Relaxed structures: amorphous Ge22Sb6Se72

A learned potential made each cell by melting and quenching, and DFT then relaxed it at 0 K.

A cell of the glass, with its volume free (Ge22Sb6Se72), relaxed in r2SCAN+rVV10:
100
Lattice="14.6721 0 0 0 14.6721 0 0 0 14.6721" pbc="T T T"
Se 5.42 14.427 0.305
Se 10.661 7.415 0.438
Se 11.483 10.918 0.393
Ge 13.854 10.799 0.525
Se 3.587 7.894 0.602
Se 14.631 13.043 0.564
Se 4.915 3.804 0.82
Se 6.267 10.805 0.815
Se 11.157 0.051 1.285
Se 1.191 2.421 1.631
Se 13.943 5.966 1.697
Se 7.275 7.058 1.667
Ge 5.565 8.688 1.686
Se 10.629 3.765 1.905
Se 2.875 12.566 1.938
Ge 3.304 3.18 2.407
Sb 11.595 12.486 2.539
Ge 5.903 0.267 2.608
Se 13.833 9.625 2.61
Ge 4.89 11.521 2.61
Se 8.109 1.083 2.65
Ge 0.463 4.295 2.896
Se 9.212 11.515 2.935
Ge 12.124 5.195 3.068
Se 1.383 9.431 3.354
Se 2.543 4.968 3.795
Se 4.755 9.455 3.795
Se 4.353 1.606 3.854
Se 5.95 13.029 4.069
Se 0.204 14.555 4.068
Se 11.118 6.897 4.309
Se 7.845 4.389 4.402
Se 13.485 3.844 4.539
Sb 2.449 13.242 4.455
Ge 8.364 2.123 4.763
Se 10.711 1.814 5.035
Se 1.495 10.852 5.205
Se 9.358 11.273 5.249
Sb 13.419 7.171 5.595
Se 8.493 13.346 5.96
Se 12.224 12.967 6.333
Ge 14.183 14.337 6.307
Ge 10.501 14.566 6.432
Se 7.362 7.333 6.537
Se 3.65 7.7 6.466
Se 7.095 1.362 6.668
Ge 7.575 4.984 6.668
Se 12.594 9.303 6.907
Se 14.03 1.797 7.329
Se 1.637 7.279 7.546
Se 1.076 13.056 7.59
Se 5.524 4.412 7.714
Se 12.805 5.709 7.667
Ge 5.4 6.802 7.81
Se 9.441 4.199 7.958
Ge 8.592 2.021 8.445
Ge 12.135 7.763 8.632
Se 10.464 0.609 8.705
Se 3.678 10.593 8.682
Sb 1.275 9.522 9.019
Se 8.943 12.26 9.006
Se 7.53 10.363 9.221
Se 3.121 1.111 9.393
Ge 1.154 14.445 9.54
Se 13.836 1.07 9.568
Se 10.021 8.033 9.649
Se 5.865 7.489 10.035
Se 7.253 2.138 10.42
Ge 4.228 9.163 10.448
Se 13.677 7.822 10.466
Se 12.38 11.642 10.843
Se 2.183 8.248 11.095
Ge 10.079 12.156 11.107
Se 6.116 13.377 11.116
Se 1.092 4.138 11.217
Se 9.137 4.615 11.221
Se 10.807 6.275 11.166
Ge 2.747 2.414 11.335
Ge 6.911 11.157 11.382
Se 1.029 12.934 11.382
Se 4.704 3.765 11.626
Ge 7.683 0.257 11.895
Se 9.998 14.371 12.057
Sb 12.379 9.364 12.152
Se 11.723 2.524 12.277
Se 5.055 10.169 12.431
Se 2.958 13.688 12.476
Se 8.872 10.861 12.698
Se 13.644 1.308 12.976
Se 12.403 4.595 13.142
Se 2.324 1.103 13.321
Se 4.586 6.984 13.359
Se 0.021 9.589 13.351
Se 1.407 4.436 13.526
Se 8.469 4.514 13.541
Ge 3.805 4.743 13.579
Se 6.85 1.338 13.894
Sb 12.471 13.801 13.915
Se 8.497 8.002 14.525
Ge 10.537 5.04 14.573

A cell of the glass, with its volume free (Ge22Sb6Se72), relaxed in r2SCAN+rVV10:
100
Lattice="14.5918 0 0 0 14.5918 0 0 0 14.5918" pbc="T T T"
Se 5.369 2.332 0.005
Se 13.841 4.906 0.042
Sb 3.852 5.846 0.032
Se 8.347 9.238 0.195
Se 1.602 0.798 0.312
Ge 11.585 14.203 0.385
Ge 3.809 9.324 0.533
Se 9.408 13.222 0.481
Se 11.17 6.757 0.981
Ge 12.363 10.735 1.144
Se 2.356 7.596 1.254
Se 14.172 9.209 1.34
Se 12.095 1.698 1.379
Se 4.662 13.71 1.411
Se 2.75 4.164 1.623
Se 5.942 6.17 1.601
Se 13.138 12.919 1.608
Ge 9.738 8.374 1.891
Se 14.177 5.112 2.389
Se 5.218 9.889 2.374
Se 6.531 12.841 2.59
Se 10.737 10.338 2.802
Ge 11.955 5.843 3.038
Se 2.32 12.214 3.154
Se 8.323 7.29 3.442
Se 7.642 0.096 3.473
Se 10.731 3.872 3.659
Ge 3.691 10.509 4.129
Se 6.948 3.939 4.158
Sb 3.366 6.575 4.331
Se 0.56 12.476 4.679
Se 3.668 2.737 4.898
Se 12.08 7.336 4.896
Se 0.978 5.756 5.029
Se 0.155 1.955 5.099
Se 2.36 8.828 5.118
Se 6.15 0.386 5.297
Ge 9.026 4.129 5.277
Ge 9.736 7.579 5.303
Se 8.938 9.762 5.728
Ge 1.659 3.612 5.807
Se 5.068 11.496 5.886
Ge 5.392 3.974 5.958
Sb 1.558 14.489 6.018
Se 9.624 2.052 6.321
Se 4.529 6.042 6.66
Se 8.895 5.959 6.82
Ge 7.51 1.283 7.029
Se 5.55 9.684 7.302
Se 10.756 12.588 7.459
Se 1.845 10.94 7.933
Se 14.415 13.922 7.855
Se 6.213 3.037 7.975
Se 1.8 4.1 8.171
Sb 9.316 10.525 8.165
Se 11.485 9.143 8.647
Se 3.142 1.259 8.834
Ge 3.713 9.814 8.829
Se 7.54 14.33 8.842
Se 14.399 3.082 8.883
Se 13.959 6.885 9.114
Ge 9.837 13.867 9.212
Ge 0.822 0.926 9.301
Se 11.069 5.261 9.304
Se 2.873 7.622 9.253
Se 11.244 1.169 9.545
Se 3.667 13.759 9.885
Se 9.077 4.136 9.978
Se 0.663 10.735 9.972
Ge 10.559 7.581 10.131
Se 8.228 7.92 10.231
Ge 0.853 8.343 10.283
Se 5.375 5.716 10.557
Se 6.58 11.204 10.701
Se 4.283 3.601 10.906
Se 4.205 10.927 10.923
Se 9.863 12.301 11.025
Ge 7.701 5.762 11.141
Sb 13.065 5.457 11.216
Se 0.581 0.014 11.481
Ge 10.692 1.431 11.85
Se 2.888 14.403 12.036
Se 11.621 7.38 12.207
Se 8.388 1.111 12.344
Se 2.473 3.801 12.379
Se 0.976 7.688 12.589
Se 13.703 11.227 12.648
Se 12.174 14.333 12.682
Se 11.313 3.474 12.777
Ge 8.635 13.381 12.801
Se 6.769 11.879 12.976
Se 5.164 8.554 13.265
Se 8.112 5.531 13.429
Se 11.611 10.545 13.495
Ge 0.546 9.712 13.826
Sb 13.595 2.352 13.944
Se 5.52 0.067 14.017
Se 2.513 11.047 14.126
Ge 6.926 7.371 14.415
Ge 2.994 2.555 14.473

A cell of the glass, with its volume free (Ge22Sb6Se72), relaxed in r2SCAN+rVV10:
100
Lattice="14.5535 0 0 0 14.5535 0 0 0 14.5535" pbc="T T T"
Se 7.341 3.078 0.272
Se 13.057 9.601 0.263
Se 8.674 6.84 0.457
Se 1.589 2.553 0.556
Se 7.669 10.786 0.668
Se 5.36 0.147 1.219
Se 12.522 0.905 1.202
Se 4.929 8.305 1.174
Se 13.313 4.787 1.362
Ge 7.306 8.518 1.421
Se 0.291 13.155 1.439
Se 2.521 12.462 1.747
Ge 10.606 2.234 1.771
Ge 14.097 2.572 1.775
Se 4.723 4.342 1.8
Se 1.881 6.396 2.115
Ge 2.412 4.06 2.161
Se 9.1 0.65 2.633
Sb 6.74 1.97 2.569
Ge 4.226 6.552 2.581
Se 10.737 11.819 2.733
Ge 8.462 11.076 2.889
Se 0.286 9.643 2.991
Se 13.669 7.623 3.249
Se 10.932 4.032 3.314
Se 7.897 8.908 3.717
Se 0.08 1.841 3.932
Se 11.627 8.689 3.894
Se 7.328 12.77 4.132
Se 2.008 3.172 4.34
Se 2.191 9.384 4.369
Se 7.614 4.438 4.58
Se 5.055 6.906 4.818
Se 10.474 6.994 5.025
Se 11.159 12.405 5.015
Sb 9.633 2.943 5.323
Se 5.227 1.301 5.529
Se 13.794 5.106 5.937
Ge 8.946 12.656 5.871
Se 4.18 5.101 6.021
Ge 6.008 3.515 6.065
Se 5.034 10.53 6.348
Se 0.412 13.472 6.309
Se 1.327 9.377 6.521
Se 3.714 12.424 6.533
Ge 11.789 6.095 6.757
Se 12.373 1.56 7.087
Se 8.711 10.61 7.071
Se 8.898 0.02 7.229
Ge 1.558 11.609 7.276
Se 10.244 4.44 7.443
Se 12.152 9.546 7.436
Se 1.507 2.74 7.514
Ge 13.797 3.418 7.597
Sb 6.357 0.513 7.767
Se 6.632 10.933 8.085
Ge 13.607 14.33 8.066
Se 6.863 3.033 8.24
Se 12.13 7.488 8.659
Se 11.832 12.883 8.723
Se 1.634 6.401 8.91
Se 3.486 0.45 9.22
Se 8.269 7.676 9.175
Ge 13.053 10.864 9.184
Se 0.858 11.203 9.511
Ge 1.605 1.829 9.673
Se 13.034 4.266 9.724
Se 4.212 8.941 9.651
Se 14.38 0.388 10.216
Ge 6.207 7.85 10.363
Ge 0.55 5.108 10.542
Ge 3.356 6.876 10.458
Se 5.385 5.634 10.58
Se 8.814 5.97 10.698
Se 10.719 1.067 11.043
Se 9.459 11.584 10.989
Se 12.651 9.649 11.208
Se 4.924 12.238 11.153
Sb 8.586 14.021 11.208
Se 2.071 3.414 11.351
Ge 4.145 14.459 11.424
Se 5.715 1.602 11.948
Se 9.548 2.793 12.069
Se 6.751 8.895 12.41
Ge 11.334 11.253 12.362
Se 11.905 6.229 12.493
Se 0.234 6.516 12.476
Sb 9.156 7.841 12.583
Se 2.659 6.647 12.707
Se 12.707 13.086 12.966
Se 2.366 14.514 12.976
Se 1.452 10.715 13.137
Sb 12.981 4.165 13.375
Se 5.153 11.887 13.465
Se 8.549 14.021 13.768
Ge 6.698 0.949 14.02
Ge 2.894 12.398 13.958
Se 10.428 3.573 14.185
Ge 14.138 11.652 14.235
Se 10.812 10.225 14.485

A cell of the glass, with its volume free (Ge22Sb6Se72), relaxed in r2SCAN+rVV10:
100
Lattice="14.4985 0 0 0 14.4985 0 0 0 14.4985" pbc="T T T"
Se 0.302 12.821 0.178
Ge 9.984 8.685 0.294
Se 7.705 13.971 0.254
Ge 2.125 5.534 0.4
Se 0.591 3.723 0.536
Se 8.797 6.651 0.548
Se 5.081 8.958 0.889
Se 12.04 8.803 1.294
Se 8.687 10.462 1.289
Se 5.948 2.72 1.403
Se 6.032 0.385 1.655
Se 13.41 4.83 1.756
Se 13.1 1.074 1.904
Se 1.035 9.325 2.122
Ge 1.046 11.689 2.125
Sb 11.11 11.386 2.173
Ge 3.27 8.524 2.331
Se 3.165 12.657 2.382
Se 9.932 3 2.502
Se 2.739 6.204 2.613
Se 9.633 13.714 2.901
Sb 6.71 9.325 2.99
Ge 11.066 0.991 3.195
Se 6.478 11.915 3.183
Se 13.996 12.465 3.777
Ge 13.854 2.002 3.963
Se 14.027 4.417 3.967
Se 6.739 4.625 4.199
Ge 4.358 11.667 4.17
Se 1.517 1.123 4.402
Ge 8.815 3.532 4.497
Se 10.6 9.155 4.473
Se 4.091 9.274 4.48
Se 12.722 8.288 4.933
Se 12.078 1.23 5.354
Se 6.673 0.539 5.468
Se 0.788 11.578 5.529
Se 8.368 11.418 5.693
Se 9.886 5.144 5.9
Se 8.697 1.668 6.006
Se 3.514 6.321 5.984
Ge 7.605 5.833 6.091
Se 7.14 8.107 6.14
Ge 13.681 9.971 6.329
Se 4.293 12.549 6.346
Ge 1.629 1.84 6.643
Ge 10.101 10.092 6.665
Se 11.998 11.477 7.028
Se 3.87 2.498 7.053
Sb 6.826 13.053 7.126
Se 0.56 3.917 7.173
Ge 2.844 4.62 7.481
Se 0.445 0.2 7.901
Sb 4.989 7.206 7.952
Se 6.534 5.144 8.091
Se 0.411 8.885 8.05
Se 9.865 14.014 8.118
Se 9.798 8.22 8.161
Se 13.447 7.082 8.483
Se 11.838 2.415 8.891
Se 8.043 2.758 9.446
Se 11.493 4.594 9.641
Se 3.307 5.561 9.56
Se 11.676 8.116 9.616
Ge 9.87 1.293 9.741
Sb 0.335 1.808 10.049
Se 7.92 11.315 10.04
Se 4.421 12.405 10.045
Ge 9.844 12.676 10.105
Se 11.888 11.617 10.415
Se 2.851 1.598 10.559
Se 0.886 12.696 10.872
Sb 6.664 13.486 10.863
Se 8.718 6.515 11.105
Se 0.524 4.316 11.178
Ge 2.957 13.825 11.244
Se 2.995 8.831 11.261
Ge 7.402 3.427 11.665
Ge 12.721 4.287 11.704
Se 6.617 5.67 11.685
Se 1.241 7.054 11.654
Se 9.72 14.467 11.715
Se 13.747 0.6 12.051
Se 5.706 1.863 12.18
Se 9.959 9.321 12.502
Se 12.05 2.186 12.616
Se 13.692 9.723 12.576
Ge 11.648 10.97 12.695
Ge 0.845 11.372 12.866
Ge 9.73 5.673 13.102
Se 2.927 10.157 13.121
Se 12.097 6.05 13.167
Se 9.119 3.376 13.316
Se 6.734 12.443 13.268
Se 3.929 4.983 13.457
Se 3.759 13.875 13.5
Se 0.904 7.362 13.931
Ge 4.474 2.751 14.056
Se 11.159 12.642 14.276
Se 2.624 1.255 14.356

A cell of the glass, with its volume free (Ge22Sb6Se72), relaxed in r2SCAN+rVV10:
100
Lattice="14.5053 0 0 0 14.5053 0 0 0 14.5053" pbc="T T T"
Se 0.208 1.182 0.238
Se 12.847 8.508 0.633
Se 10.064 14.028 0.587
Se 3.422 12.201 0.671
Se 13.983 12.272 0.656
Ge 2.965 4.92 0.979
Se 2.455 7.267 1.101
Se 4.069 1.162 1.17
Se 5.327 4.905 1.172
Sb 5.059 7.49 1.313
Se 9.065 3.23 1.479
Se 8.422 6.969 1.611
Ge 1.858 1.626 1.887
Se 9.702 10.488 2.005
Se 0.606 10.991 2.277
Ge 11.33 8.834 2.472
Se 7.717 1.602 2.578
Se 1.748 3.837 2.725
Se 10.462 6.6 2.661
Se 12.518 2.149 3.217
Se 0.559 6.804 3.496
Se 1.387 0.028 3.637
Se 6.013 10.033 3.589
Se 12.075 12.956 3.636
Ge 8.328 10.465 3.979
Ge 13.6 11.205 4.114
Ge 13.556 0.233 4.152
Se 6.261 13.506 4.241
Se 8.542 12.824 4.396
Se 12.335 9.262 4.608
Se 5.061 2.74 4.667
Se 2.569 9.91 4.677
Se 8.723 1.745 4.77
Se 4.236 6.594 4.873
Se 13.457 6.051 5.057
Ge 2.118 7.644 5.114
Se 7.747 7.109 5.209
Ge 5.762 8.375 5.327
Ge 6.56 1.052 5.453
Ge 12.721 2.762 5.524
Se 9.048 8.967 5.716
Se 0.068 4.143 5.939
Se 14.293 11.879 6.334
Se 10.835 3.882 6.417
Se 3.674 12.756 6.377
Se 13.228 0.685 6.488
Se 2.431 0.166 6.6
Se 3.784 3.322 6.627
Ge 1.999 11.073 6.675
Se 0.939 7.311 7.149
Se 5.44 9.884 7.126
Sb 11.075 11.459 7.485
Se 9.978 2.015 7.618
Se 7.232 4.608 7.553
Se 6.402 0.708 7.764
Ge 5.608 2.945 8.08
Se 8.541 11.654 8.051
Se 11.311 9.21 8.722
Se 2.824 0.327 8.987
Ge 8.771 3.575 9.014
Ge 2.18 8.073 9.015
Se 2.179 10.45 8.996
Ge 5.842 8.72 9.181
Se 7.953 7.745 9.284
Se 2.294 3.972 9.458
Sb 14.427 5.132 9.492
Se 4.245 7.033 9.599
Se 11.571 12.976 9.56
Se 1.246 1.809 9.687
Se 10.482 5.017 9.826
Sb 9.132 10.008 9.987
Se 5.34 3.191 10.415
Se 5.788 10.721 10.549
Se 0.751 7.233 10.733
Sb 13.852 12.552 10.728
Se 7.567 2.402 10.752
Se 8.734 13.45 11.366
Se 13.73 3.875 11.749
Se 13.991 10.174 11.822
Se 4.763 13.836 11.903
Ge 9.991 4.589 12.123
Se 10.553 2.276 12.384
Se 7.795 5.239 12.625
Se 12.713 13.915 12.632
Se 1.522 0.639 12.867
Ge 5.462 10.228 12.899
Ge 6.921 13.597 12.932
Ge 10.5 13.065 12.961
Se 2.517 4.297 13.262
Se 5.758 7.891 13.257
Se 10.599 10.742 13.278
Se 0.28 5.121 13.379
Se 11.277 6.08 13.39
Sb 8.978 7.372 13.54
Se 3.153 10.613 13.505
Se 6.943 1.252 13.908
Ge 12.895 10.548 13.899
Ge 3.451 14.181 13.884
Se 6.971 11.555 14.215
Ge 9.281 1.616 14.278

A cell of the glass, with its volume free (Ge22Sb6Se72), relaxed in r2SCAN+rVV10:
100
Lattice="14.5722 0 0 0 14.5722 0 0 0 14.5722" pbc="T T T"
Se 13.399 7.371 0.297
Se 2.897 2.039 0.365
Se 11.069 1.542 0.52
Ge 11.011 3.905 0.576
Se 7.388 9.356 0.673
Se 5.214 10.269 0.742
Se 8.87 4.907 0.981
Se 2.23 5.556 0.974
Ge 1.506 13.581 1.205
Se 3.657 0.024 1.365
Se 2.403 7.848 1.398
Se 7.479 1.245 1.65
Se 10.657 10.456 1.772
Se 14.084 10.919 1.791
Se 14.536 0.536 2.168
Se 1.757 11.439 2.227
Se 12.57 4.203 2.339
Ge 13.168 6.518 2.46
Ge 7.919 3.443 2.638
Ge 8.41 10.334 2.573
Se 5.581 3.748 3.056
Se 7.227 12.302 3.06
Sb 12.577 13.583 3.165
Se 5.175 5.983 3.734
Se 11.935 8.015 3.809
Se 2.577 3.433 3.941
Se 0.457 6.206 3.91
Se 11.49 1.135 4.329
Se 8.841 8.984 4.47
Se 9.336 3.465 4.572
Se 5.012 9.194 4.586
Sb 2.259 1.042 4.744
Se 8.981 5.798 4.776
Se 13.912 12.528 5.148
Ge 8.02 12.665 5.267
Ge 13.526 7.269 5.424
Se 3.429 12.474 5.381
Se 7.414 0.371 5.472
Se 10.355 12.277 5.507
Se 1.962 8.689 5.559
Ge 6.986 9.351 5.884
Se 0.126 1.792 5.989
Se 2.313 4.503 6.17
Ge 3.567 10.29 6.207
Ge 10.786 14.527 6.235
Sb 4.421 5.999 6.259
Se 14.435 9.094 6.642
Se 12.683 5.441 6.653
Ge 14.144 14.241 6.766
Se 3.84 1.209 6.921
Ge 7.964 5.749 6.938
Se 6.19 4.114 7.03
Se 6.989 11.417 7.008
Se 8.828 0.791 7.285
Se 10.833 8.846 7.284
Ge 3.189 13.613 7.458
Se 7.102 7.854 7.71
Se 12.215 0.007 8.098
Ge 11.292 6.654 8.129
Se 1.022 13.302 8.402
Se 1.775 6.129 8.527
Se 9.501 5.142 8.636
Se 3.738 10.323 8.597
Se 4.501 12.495 9.105
Se 1.766 2.633 9.583
Se 12.918 3.987 9.576
Ge 11.362 9.386 9.57
Sb 4.556 4.041 9.681
Se 12.719 11.329 9.839
Ge 0.612 4.728 9.937
Se 5.859 1.765 10.136
Se 12.33 7.313 10.174
Se 6.445 5.751 10.584
Se 0.183 10.47 10.595
Se 0.571 1.016 10.849
Se 9.093 2.112 10.771
Se 9.336 9.74 10.82
Se 11.15 1.179 11.374
Ge 12.533 3.068 11.724
Se 0.785 6.187 11.833
Se 4.748 0.842 11.966
Se 3.776 8.28 12.189
Se 3.549 4.259 12.254
Ge 4.969 6.248 12.314
Se 14.311 9.539 12.699
Se 8.531 14.078 12.742
Se 14.489 2.184 12.799
Se 8.341 3.163 12.792
Se 10.283 9.086 12.858
Se 11.544 4.853 12.98
Se 1.065 13.097 13.482
Se 11.942 12.737 13.561
Sb 5.156 2.704 13.744
Ge 13.958 11.512 13.995
Se 8.077 12.144 13.973
Sb 0.014 5.163 14.098
Ge 10.248 11.146 14.086
Ge 8.839 1.322 14.263
Se 5.823 6.452 14.51
Ge 4.23 8.233 14.533
